Relaxed structures: Si0.5Ge0.5/Ge on Si(001)

Each layer is strained to the substrate's lattice, and an alloy is one quasirandom cell.

A superlattice of the two layers (Ge70Si26), relaxed in r2SCAN:
96
Lattice="7.682 0 0 0 7.682 0 0 0 34.2556" pbc="T T T"
Ge 0 0 0.744
Ge 3.841 0 0.725
Si 0 3.841 0.725
Si 3.841 3.841 0.709
Si 5.753 0.022 2.13
Si 5.754 3.819 2.067
Si 1.928 3.863 2.067
Si 1.929 7.66 2.13
Ge 1.945 1.937 3.48
Si 5.736 1.938 3.47
Si 1.946 5.744 3.47
Ge 5.737 5.745 3.48
Si 3.87 1.951 4.876
Ge 7.648 1.952 4.887
Ge 0.034 5.729 4.887
Si 3.812 5.731 4.876
Ge 3.841 0 6.248
Ge 0 0 6.312
Si 0 3.841 6.31
Si 3.841 3.841 6.251
Ge 1.939 0.032 7.741
Ge 1.936 3.811 7.68
Ge 5.746 3.871 7.68
Ge 5.743 7.65 7.741
Si 1.952 1.941 9.14
Ge 5.732 1.938 9.14
Ge 1.95 5.744 9.14
Si 5.73 5.741 9.14
Ge 0.032 1.954 10.541
Si 3.814 1.953 10.538
Si 3.868 5.729 10.538
Ge 7.65 5.728 10.541
Ge 3.841 0 11.909
Si 3.841 3.841 11.923
Ge 0 0 11.973
Si 0 3.841 11.979
Si 5.742 0.03 13.339
Si 5.745 3.812 13.304
Si 1.937 3.87 13.304
Si 1.94 7.652 13.339
Ge 1.955 1.927 14.693
Si 5.728 1.929 14.703
Si 1.954 5.753 14.703
Ge 5.727 5.755 14.693
Si 3.863 1.926 16.109
Ge 7.658 1.925 16.095
Ge 0.024 5.757 16.095
Si 3.819 5.756 16.109
Ge 0 0 17.545
Ge 3.841 0 17.502
Ge 3.841 3.841 17.514
Ge 0 3.841 17.555
Ge 1.931 0.006 18.984
Ge 1.93 3.835 18.991
Ge 5.752 3.847 18.991
Ge 5.751 7.676 18.984
Ge 1.927 1.919 20.449
Ge 5.756 1.919 20.438
Ge 1.927 5.763 20.438
Ge 5.755 5.763 20.449
Ge 3.844 1.92 21.905
Ge 7.679 1.92 21.894
Ge 0.003 5.762 21.894
Ge 3.838 5.762 21.905
Ge 0 0 23.353
Ge 3.841 0 23.36
Ge 0 3.841 23.352
Ge 3.841 3.841 23.36
Ge 1.919 0.001 24.812
Ge 5.763 -0.001 24.812
Ge 1.919 3.841 24.813
Ge 5.763 3.841 24.813
Ge 1.92 1.919 26.269
Ge 5.762 1.919 26.269
Ge 1.92 5.763 26.269
Ge 5.762 5.763 26.269
Ge 0 1.918 27.725
Ge 3.841 1.919 27.726
Ge 0 5.764 27.725
Ge 3.841 5.763 27.726
Ge 0 0 29.185
Ge 3.841 0 29.188
Ge 0 3.841 29.175
Ge 3.841 3.841 29.179
Ge 5.763 0.003 30.645
Ge 1.918 3.844 30.631
Ge 5.764 3.838 30.631
Ge 1.919 7.679 30.645
Ge 1.917 1.926 32.088
Ge 5.765 1.926 32.099
Ge 1.917 5.756 32.099
Ge 5.765 5.756 32.088
Ge 3.835 1.945 33.544
Ge 3.847 5.737 33.544
Ge 0.006 1.944 33.557
Ge 7.676 5.738 33.557
